Relaxed structures from a DFT study of the aqueous equilibrium [ZrCl(OH)(H2O)6]²⁺ ⇌ [ZrCl(OH)2(H2O)3]⁺ + 2 H2O + H⁺

They can include metastable forms and fragments. Learned potentials proposed many of the starting structures.

A dissolved species (1 Cl, 13 H, 7 O and 1 Zr atoms, charge +2, singlet), relaxed in B3LYP-D4 in a continuum of water:
22
pbc="F F F"
Zr -0.182 0.141 -0.368
Cl -2.558 0.264 -1.171
O 0.849 0.738 -1.936
O 1.253 0.934 1.208
O -0.479 -1.682 -1.775
O -0.439 2.43 -0.518
O 1.638 -1.293 -0.249
O -1.385 0.999 1.496
O -0.665 -1.588 1.039
H 1.282 0.122 -2.546
H 1.132 1.836 1.551
H 2.208 0.816 1.069
H 0.179 -2.388 -1.656
H -1.351 -2.109 -1.812
H -0.707 2.894 0.293
H 0.321 2.91 -0.886
H 2.465 -0.976 -0.65
H 1.876 -1.691 0.605
H -2.349 0.885 1.508
H -1.07 0.804 2.395
H -1.408 -1.534 1.662
H -0.61 -2.512 0.741

A dissolved species (1 Cl, 11 H, 6 O and 1 Zr atoms, charge +2, singlet), relaxed in B3LYP-D4 in a continuum of water:
19
pbc="F F F"
Zr 0.446 -0.472 -0.023
Cl 1.749 -2.16 1.269
O -1.614 -0.139 -1.152
O 2.134 0.703 0.875
O 1.139 -0.907 -1.733
O 0.449 1.788 -0.754
O -0.764 0.486 1.664
O -1.004 -2.164 0.331
H -2.169 0.57 -0.784
H -1.51 0.069 -2.096
H 2.215 1.664 0.75
H 2.722 0.424 1.596
H 1.29 -0.924 -2.688
H 0.355 1.882 -1.717
H -0.253 2.338 -0.365
H -1.72 0.335 1.75
H -0.592 1.399 1.952
H -1.94 -2.067 0.086
H -0.933 -2.824 1.04

A dissolved species (1 Cl, 9 H, 5 O and 1 Zr atoms, charge +2, singlet), relaxed in B3LYP-D4 in a continuum of water:
16
pbc="F F F"
Zr 0.15 0.588 -0.133
Cl 1.736 2.122 0.885
O -1.472 1.05 1.25
O 1.571 -0.416 -1.447
O -1.116 -1.213 -0.54
O -0.498 1.699 -1.515
O 0.933 -0.823 1.447
H 1.617 -0.662 2.117
H -0.793 2.278 -2.23
H 2.101 -1.195 -1.207
H -2.281 1.531 1.003
H -0.739 -2.015 -0.941
H -1.813 -1.496 0.078
H 0.623 -1.738 1.556
H 1.614 -0.294 -2.411
H -1.633 0.586 2.089

A dissolved species (1 Cl, 13 H, 7 O and 1 Zr atoms, charge +2, singlet), relaxed in B3LYP-D4 in a continuum of water:
22
pbc="F F F"
Zr -0.05 0.367 -0.298
Cl -1.937 0.96 -1.838
O 1.108 1.949 -0.497
O -0.615 -1.679 -1.383
O -1.317 1.954 0.835
O -1.378 -0.848 1.094
O 0.7 0.646 1.892
O 1.613 -1.128 0.107
O 1.07 0.131 -2.285
H 1.613 0.967 1.979
H 1.642 -1.604 0.954
H -1.932 -1.57 0.754
H -1.496 -1.767 -1.783
H 1.097 2.688 0.131
H -1.124 2.002 1.787
H 1.949 0.542 -2.344
H -1.858 -0.44 1.833
H 0.605 -0.089 2.521
H 1.889 -1.757 -0.58
H -2.283 1.948 0.74
H 1.128 -0.752 -2.686
H -0.425 -2.519 -0.934

A dissolved species (1 Cl, 9 H, 5 O and 1 Zr atoms, charge +2, singlet), relaxed in B3LYP-D4 in a continuum of water:
16
pbc="F F F"
Zr -0.317 0.374 0.374
Cl 0.288 1.512 2.433
O 1.812 -0.363 0.46
O -2.122 0.912 0.234
O -0.246 -0.886 -1.477
O -0.819 -1.518 1.333
O 0.414 1.922 -0.971
H 1.333 2.037 -1.27
H 0.274 -0.615 -2.254
H 2.492 -0.182 1.13
H -3.052 1.166 0.167
H -0.192 -2.245 1.494
H -1.723 -1.866 1.42
H -0.151 2.555 -1.446
H -0.196 -1.855 -1.419
H 2.206 -0.949 -0.208

A dissolved species with 12 outer waters (1 Cl, 37 H, 19 O and 1 Zr atoms, charge +2, singlet), relaxed in B3LYP-D4 in a continuum of water:
58
pbc="F F F"
Zr -1.049 0.809 0.026
Cl -3.496 1.084 -0.635
O -0.162 1.254 -1.724
O 0.474 1.603 1.484
O -1.569 -1.042 -1.118
O -1.152 3.127 -0.311
O 0.787 -0.574 0.17
O -2.088 1.942 1.842
O -1.56 -0.742 1.62
H 0.111 0.556 -2.353
H 0.553 2.585 1.65
H 1.362 1.228 1.39
H -0.877 -1.697 -1.379
H -2.417 -1.558 -0.991
H -0.681 3.686 0.356
H -0.74 3.327 -1.167
H 1.546 -0.489 -0.47
H 0.658 -1.519 0.401
H -3.053 1.978 1.746
H -1.906 1.57 2.737
H -1.424 -0.447 2.555
H -1.117 -1.632 1.525
O 2.613 4.697 -0.003
H 2.502 3.923 -0.612
H 3.468 4.558 0.432
O -0.189 -2.971 1.174
H 0.172 -3.472 1.92
H -0.658 -3.621 0.596
O 2.815 -0.144 -1.522
H 2.852 0.838 -1.548
H 3.731 -0.475 -1.357
O -4.226 -1.736 1.775
H -3.337 -1.321 1.796
H -4.203 -2.404 2.477
O 0.214 -2.871 -2.129
H 0.979 -3.009 -1.55
H 0.518 -2.199 -2.788
O -3.661 -2.647 -0.781
H -3.081 -3.434 -0.702
H -3.95 -2.439 0.138
O 1.04 -0.689 -3.48
H 1.84 -0.526 -2.92
H 1.314 -0.548 -4.398
O -1.387 0.456 4.036
H -1.992 0.201 4.75
H -0.53 0.62 4.461
O 5.311 -1.196 -1.094
H 5.959 -0.929 -1.766
H 5.72 -0.948 -0.25
O 0.485 4.235 1.537
H 1.31 4.518 1.053
H 0.356 4.839 2.283
O 2.21 2.571 -1.691
H 1.289 2.192 -1.697
H 2.365 2.873 -2.599
O -1.545 -4.468 -0.689
H -1.009 -4.094 -1.421
H -1.495 -5.431 -0.784

A dissolved species with 12 outer waters (1 Cl, 37 H, 19 O and 1 Zr atoms, charge +2, singlet), relaxed in B3LYP-D4 in a continuum of water:
58
pbc="F F F"
Zr 0.289 -0.115 -1.456
Cl -1.808 -0.049 -2.917
O 1.608 0.161 -2.98
O 1.463 0.895 0.22
O 0.216 -2.164 -2.671
O 0.301 2.14 -2.055
O 1.973 -1.499 -0.812
O -1.147 1.072 -0.173
O -0.683 -1.558 -0.073
H 1.944 -0.656 -3.378
H 1.248 1.857 0.371
H 2.45 0.828 0.087
H 0.178 -2.97 -2.105
H -0.582 -2.196 -3.225
H 0.369 2.77 -1.296
H 1.023 2.357 -2.666
H 2.835 -1.028 -0.798
H 1.939 -1.994 0.065
H -2.116 1.1 -0.383
H -1.102 0.986 0.811
H -1.557 -1.375 0.366
H -0.62 -2.537 -0.238
O 2.108 -2.704 1.515
H 1.694 -2.033 2.1
H 1.594 -3.534 1.609
O 0.647 3.443 0.315
H 1.241 4.188 0.489
H -0.13 3.541 0.934
O -3.826 1.163 -0.312
H -3.996 2.069 0.042
H -4.252 1.124 -1.181
O 3.884 1.63 -2.841
H 3.014 1.165 -2.959
H 3.663 2.572 -2.785
O -3.959 3.702 0.738
H -4.684 3.91 1.35
H -4.009 4.389 0.053
O -3.017 -1.024 1.174
H -3.497 -0.334 0.661
H -3.655 -1.731 1.353
O -0.326 -4.106 -0.781
H -1.125 -4.61 -1.001
H 0.1 -4.585 -0.028
O 0.797 -5.183 1.467
H 0.137 -5.413 2.141
H 1.397 -5.945 1.429
O -1.441 3.513 2.023
H -1.453 2.572 2.299
H -2.303 3.643 1.571
O 1.13 -0.386 2.701
H 1.329 0.091 1.863
H 1.726 -0.004 3.364
O -1.363 0.758 2.555
H -0.515 0.298 2.758
H -2.01 0.053 2.343
O 3.975 0.384 -0.453
H 4.124 0.91 -1.282
H 4.781 0.446 0.081

A dissolved species with 12 outer waters (1 Cl, 35 H, 18 O and 1 Zr atoms, charge +2, singlet), relaxed in B3LYP-D4 in a continuum of water:
55
pbc="F F F"
Zr 1.109 -1.084 0.116
Cl 2.423 -2.858 1.382
O -0.809 -0.658 -0.947
O 2.955 -0.015 0.799
O 1.811 -1.47 -1.615
O 1.006 1.413 -0.414
O 0.149 -0.212 1.906
O -0.311 -2.795 0.46
H -1.461 0.004 -0.593
H -0.759 -0.529 -1.933
H 3.006 0.913 0.517
H 3.223 -0.033 1.774
H 1.863 -1.513 -2.602
H 1.042 1.599 -1.394
H 0.106 1.667 -0.151
H -0.828 -0.294 2.125
H 0.532 0.534 2.448
H -1.31 -2.692 0.491
H -0.061 -3.477 1.104
O -2.425 -0.408 2.353
H -2.713 -1.256 1.943
H -2.773 -0.384 3.277
O -2.681 0.972 0.041
H -2.675 0.685 0.987
H -2.62 1.939 0.037
O 1.002 1.881 -3.056
H 0.645 2.756 -3.275
H 0.314 1.228 -3.339
O 1.772 -1.431 -4.3
H 2.048 -2.174 -4.857
H 2.332 -0.651 -4.555
O 3.513 0.127 3.347
H 3.354 -0.708 3.815
H 2.732 0.695 3.551
O 2.087 3.377 1.332
H 1.664 4.242 1.225
H 1.735 2.823 0.602
O -2.932 -2.55 0.704
H -3.439 -2.091 -0.018
H -3.412 -3.369 0.9
O -0.586 -0.272 -3.592
H -1.347 -0.34 -4.187
H 0.138 -0.815 -3.987
O -4.231 -1.026 -1.127
H -3.932 -1.172 -2.038
H -3.785 -0.197 -0.844
O 1.296 1.732 3.326
H 0.814 2.166 4.046
H 1.551 2.444 2.681
O 3.091 0.91 -4.598
H 3.089 1.325 -5.474
H 2.394 1.384 -4.085
O -3.369 -0.322 4.921
H -3.639 0.568 5.197
H -2.697 -0.584 5.571

A dissolved species with 12 outer waters (1 Cl, 35 H, 18 O and 1 Zr atoms, charge +2, singlet), relaxed in B3LYP-D4 in a continuum of water:
55
pbc="F F F"
Zr 0.372 -0.774 0.727
Cl 1.77 -2.661 1.689
O -1.482 -0.572 -0.543
O 1.998 0.263 1.754
O 1.205 -1.29 -1.049
O 0.364 1.283 -0.118
O -0.813 0.303 2.254
O -1.082 -2.327 1.335
H -1.44 0.137 -1.202
H -1.915 -1.365 -0.988
H 2.045 1.26 1.811
H 2.947 -0.062 1.684
H 0.884 -0.837 -1.845
H 1.021 1.598 -0.795
H -0.437 1.864 -0.071
H -1.799 0.307 2.106
H -0.589 1.258 2.485
H -2.082 -2.295 1.261
H -0.822 -3.088 1.875
O 3.741 -0.323 -1.302
H 4.242 -0.757 -2.01
H 2.886 -0.82 -1.226
O 2.233 2.899 2.052
H 2.853 3.122 2.763
H 2.552 3.387 1.244
O -0.431 2.874 2.711
H 0.515 3.012 2.468
H -0.94 3.099 1.907
O -3.801 -2.422 -4.032
H -4.163 -1.53 -4.158
H -3.21 -2.551 -4.791
O -1.947 2.606 0.329
H -2.571 1.913 0.633
H -2.431 3.142 -0.317
O 2.328 1.982 -1.789
H 2.14 2.093 -2.734
H 2.931 1.2 -1.718
O -3.671 -2.207 0.874
H -3.534 -2.514 -0.053
H -4.266 -2.846 1.296
O 4.509 -0.391 1.327
H 4.387 -0.432 0.346
H 4.74 -1.294 1.593
O -0.054 -3.779 -1.684
H 0.462 -2.965 -1.491
H 0.276 -4.091 -2.54
O 3.086 4.09 -0.204
H 2.839 3.399 -0.864
H 2.569 4.873 -0.448
O -2.586 -2.713 -1.582
H -1.744 -3.219 -1.696
H -2.986 -2.609 -2.478
O -3.409 0.484 1.604
H -4.049 0.705 2.298
H -3.643 -0.423 1.302

A dissolved species (1 Cl, 8 H, 5 O and 1 Zr atoms, charge +1, singlet), relaxed in B3LYP-D4 in a continuum of water:
15
pbc="F F F"
Zr -0.186 0.194 0.76
Cl 0.848 2.185 1.794
O -2.053 0.619 1.144
O -0.556 -1.553 -0.629
O -0.529 1.285 -1.213
O 1.875 0.033 -0.238
O 0.186 -1.135 2.13
H 2.485 0.781 -0.347
H 0.743 -1.89 2.36
H -2.725 1.228 0.808
H -0.542 -1.448 -1.595
H 0.068 1.219 -1.977
H -1.421 1.455 -1.556
H -0.186 -2.429 -0.429
H 1.994 -0.541 -1.013

A dissolved species (1 Cl, 10 H, 6 O and 1 Zr atoms, charge +1, singlet), relaxed in B3LYP-D4 in a continuum of water:
18
pbc="F F F"
Zr 0.276 -0.037 -0.313
Cl 2.367 1.148 0.426
O 0.62 -1.974 -0.169
O -0.607 1.973 0.477
O 1.765 -0.238 -2.115
O 0.093 -0.357 2.121
O -1.91 -0.677 0.319
O -0.849 0.355 -1.912
H 0.289 -2.635 0.458
H 1.466 -0.838 -2.82
H -1.577 2.045 0.48
H 0.722 -1.012 2.467
H -2.05 -0.69 1.281
H -0.556 0.788 -2.728
H 0.198 0.428 2.682
H -2.627 -0.138 -0.055
H 2.684 -0.488 -1.921
H -0.306 2.348 1.321

A dissolved species (1 Cl, 12 H, 7 O and 1 Zr atoms, charge +1, singlet), relaxed in B3LYP-D4 in a continuum of water:
21
pbc="F F F"
Zr -0.117 -0.262 -0.152
Cl 2.372 -1.164 -0.955
O -1.837 0.589 -0.736
O 1.302 -0.338 1.679
O 1.146 1.56 -0.804
O -0.04 -0.357 -2.489
O -0.595 1.525 1.375
O -1.367 -0.99 1.696
O -0.523 -2.204 -0.407
H 2.117 -0.84 1.508
H 1.209 2.328 -0.212
H -1.966 -0.327 2.077
H -2.294 0.274 -1.53
H -0.281 0.469 -2.942
H -1.106 2.25 0.98
H -0.059 -2.721 -1.081
H -1.905 -1.775 1.5
H 0.128 1.936 1.876
H 2.056 1.331 -1.063
H 0.925 -0.672 2.51
H 0.835 -0.612 -2.83

A dissolved species (1 Cl, 8 H, 5 O and 1 Zr atoms, charge +1, singlet), relaxed in B3LYP-D4 in a continuum of water:
15
pbc="F F F"
Zr 0.267 0.642 0.412
Cl -0.194 2.923 -0.416
O 2.2 0.759 0.661
O -1.851 -0.065 -0.072
O 0.543 -1.6 0.488
O -0.364 0.876 2.238
O 0.419 0.185 -1.833
H 3.006 0.531 0.178
H -2.067 -0.576 -0.87
H -2.438 -0.38 0.635
H 1.405 -2.003 0.295
H -0.141 -2.214 0.172
H -1.17 0.963 2.765
H 0.419 -0.741 -2.13
H -0.033 0.699 -2.523

A dissolved species with 12 outer waters (1 Cl, 32 H, 17 O and 1 Zr atoms, charge +1, singlet), relaxed in B3LYP-D4 in a continuum of water:
51
pbc="F F F"
Zr -0.278 0.298 1.573
Cl 0.869 2.057 2.941
O -2.123 0.799 2.171
O -1.01 -1.197 0.051
O -0.737 1.699 -0.169
O 1.64 0.076 0.511
O 0.03 -1.246 2.742
H 2.136 0.792 0.017
H 0.198 -2.163 2.439
H -2.662 1.519 1.81
H -0.595 -1.188 -0.858
H -0.211 1.608 -1.01
H -1.705 1.659 -0.438
H -1.999 -1.228 -0.084
H 1.89 -0.811 0.108
O 0.76 1.465 -2.387
H 1.626 1.723 -1.976
H 0.599 2.083 -3.116
O -3.997 -1.15 2.503
H -3.284 -0.462 2.509
H -3.604 -1.924 2.933
O -3.664 -1.155 -0.176
H -3.926 -1.273 0.775
H -4.145 -1.823 -0.687
O 0.223 -1.195 -2.321
H 0.433 -0.244 -2.493
H -0.242 -1.521 -3.105
O 0.331 -3.487 1.09
H -0.359 -2.951 0.654
H 0.017 -4.421 1.078
O 2.157 -2.265 -0.607
H 1.563 -2.068 -1.363
H 1.615 -2.843 -0.02
O -3.307 1.52 -0.77
H -3.533 0.57 -0.637
H -3.538 1.715 -1.691
O 2.282 4.13 0.749
H 2.106 3.62 1.56
H 1.375 4.369 0.439
O 2.863 1.997 -0.838
H 3.83 1.903 -1.013
H 2.734 2.822 -0.302
O -0.356 4.492 0.037
H -0.551 3.531 -0.012
H -0.528 4.827 -0.856
O 5.557 1.716 -1.296
H 5.885 0.848 -1.011
H 5.801 1.771 -2.234
O -0.434 -6.143 1.123
H -0.384 -6.568 0.252
H -1.351 -6.284 1.408

A dissolved species with 12 outer waters (1 Cl, 32 H, 17 O and 1 Zr atoms, charge +1, singlet), relaxed in B3LYP-D4 in a continuum of water:
51
pbc="F F F"
Zr -0.469 0.367 1.249
Cl 0.228 2.222 2.827
O -2.386 0.687 1.693
O -0.768 -1.126 -0.388
O -0.849 1.73 -0.481
O 1.597 0.556 0.514
O -0.067 -1.205 2.392
H 2.014 1.375 0.119
H 0.598 -1.892 2.166
H -2.912 1.484 1.535
H -0.244 -1.03 -1.236
H -0.24 1.787 -1.264
H -1.79 1.763 -0.826
H -0.781 -2.098 -0.162
H 2.044 -0.241 0.086
O 1.346 4.581 0.883
H 0.614 5.013 0.417
H 0.914 3.946 1.489
O 0.739 -0.873 -2.549
H 0.424 -1.228 -3.394
H 0.847 0.102 -2.675
O -3.541 -1.047 -1.149
H -2.573 -1.113 -1.023
H -3.889 -1.255 -0.25
O -4.174 -1.402 1.544
H -3.604 -0.605 1.663
H -3.609 -2.114 1.914
O -2.127 -3.041 2.563
H -1.429 -2.345 2.656
H -2.103 -3.556 3.384
O 2.625 2.709 -0.641
H 2.237 3.469 -0.142
H 3.607 2.82 -0.639
O -0.881 -3.719 0.267
H -1.446 -3.682 1.079
H -1.295 -4.348 -0.342
O 0.926 1.836 -2.513
H 0.775 2.438 -3.256
H 1.66 2.226 -1.971
O 2.674 -1.542 -0.633
H 2.333 -2.237 -0.023
H 2.071 -1.538 -1.406
O -3.371 1.679 -1.298
H -3.519 1.962 -2.213
H -3.537 0.7 -1.295
O 5.358 2.979 -0.605
H 5.715 3.406 -1.4
H 5.809 2.12 -0.569
O 1.589 -3.197 1.287
H 2.07 -3.913 1.728
H 0.787 -3.609 0.889

A dissolved species with 12 outer waters (1 Cl, 36 H, 19 O and 1 Zr atoms, charge +1, singlet), relaxed in B3LYP-D4 in a continuum of water:
57
pbc="F F F"
Zr 0.302 -1.273 -0.7
Cl 2.727 -2.292 -2.059
O -1.455 -0.309 -1.039
O 1.991 -1.703 0.751
O 1.638 0.428 -1.418
O 0.11 -1.298 -2.995
O 0.224 0.387 0.975
O -0.785 -2.073 1.191
O -0.118 -3.23 -1.037
H 2.875 -1.802 0.361
H 1.974 1.1 -0.758
H -1.28 -1.459 1.803
H -2.077 -0.631 -1.732
H -0.307 -0.564 -3.521
H -0.664 0.792 1.086
H 0.287 -3.648 -1.811
H -1.41 -2.813 0.989
H 0.875 1.134 0.88
H 2.411 0.06 -1.885
H 2.064 -1.274 1.644
H 0.948 -1.542 -3.424
O 2.188 2.104 0.527
H 2.039 3.08 0.526
H 2.853 1.883 1.226
O 3.839 1.131 2.463
H 4.106 1.724 3.181
H 3.196 0.509 2.867
O -0.769 2.151 -2.102
H -1.036 1.295 -1.678
H 0.201 2.106 -2.084
O -1.597 3.743 -0.004
H -1.245 3.278 -0.801
H -0.808 3.995 0.501
O 1.725 4.801 0.466
H 1.271 5.153 1.248
H 1.174 5.082 -0.282
O -1.22 0.624 -4.343
H -1.085 1.377 -3.721
H -0.958 0.934 -5.223
O -3.212 -0.907 -3.117
H -3.168 -1.827 -3.421
H -2.635 -0.411 -3.736
O 1.731 -0.558 3.181
H 0.984 -0.116 2.732
H 1.356 -1.402 3.529
O -2.193 -0.568 2.913
H -1.62 -0.258 3.632
H -2.351 0.225 2.348
O -2.193 -4.235 0.289
H -1.488 -4.034 -0.38
H -3.028 -3.998 -0.142
O -2.461 1.266 0.925
H -2.244 2.192 0.668
H -2.28 0.713 0.123
O 0.591 -3.028 3.521
H 0.113 -2.841 2.685
H -0.107 -3.171 4.179

A dissolved species with 12 outer waters (1 Cl, 36 H, 19 O and 1 Zr atoms, charge +1, singlet), relaxed in B3LYP-D4 in a continuum of water:
57
pbc="F F F"
Zr 0.873 -0.51 -0.811
Cl 3.369 -1.309 -1.775
O -1.026 0.002 -1.428
O 2.447 -0.376 0.889
O 1.94 1.341 -1.558
O 0.818 -0.692 -3.144
O 0.164 1.24 0.531
O -0.095 -1.284 1.101
O 0.592 -2.531 -1.033
H 3.326 -0.415 0.47
H 2.112 2.185 -1.007
H -0.723 -0.754 1.651
H -1.304 -0.399 -2.265
H 0.6 0.181 -3.572
H -0.421 1.913 0.119
H 0.975 -2.946 -1.82
H -0.378 -2.208 1.154
H 0.784 1.691 1.148
H 2.768 1.136 -2.023
H 2.436 -1.151 1.544
H 1.689 -0.956 -3.49
O -1.653 2.599 -1.087
H -1.475 1.678 -1.405
H -2.551 2.545 -0.686
O -2.089 -3.245 -0.601
H -1.171 -2.979 -0.846
H -2.537 -2.406 -0.369
O -1.407 -4.569 1.711
H -1.747 -4.093 0.91
H -1.685 -4.025 2.464
O 0.379 1.856 -3.921
H -0.538 2.131 -3.765
H 0.843 2.052 -3.084
O 0.035 4.746 -0.853
H -0.605 3.999 -0.938
H -0.336 5.323 -0.169
O -4.178 2.019 -0.072
H -4.371 2.308 0.833
H -3.942 1.064 0.012
O -1.988 -0.079 2.602
H -1.901 0.868 2.8
H -2.179 -0.505 3.452
O 1.286 -4.272 1.003
H 0.383 -4.454 1.352
H 1.109 -3.684 0.229
O -3.19 -0.592 0.085
H -2.897 -0.504 1.014
H -2.387 -0.338 -0.441
O 2.2 2.107 2.14
H 2.502 1.195 1.944
H 2.132 2.176 3.104
O 2.393 3.52 -0.257
H 2.385 3.238 0.681
H 1.549 4.022 -0.396
O 2.556 -2.425 2.511
H 2.062 -2.288 3.334
H 2.07 -3.148 2.027
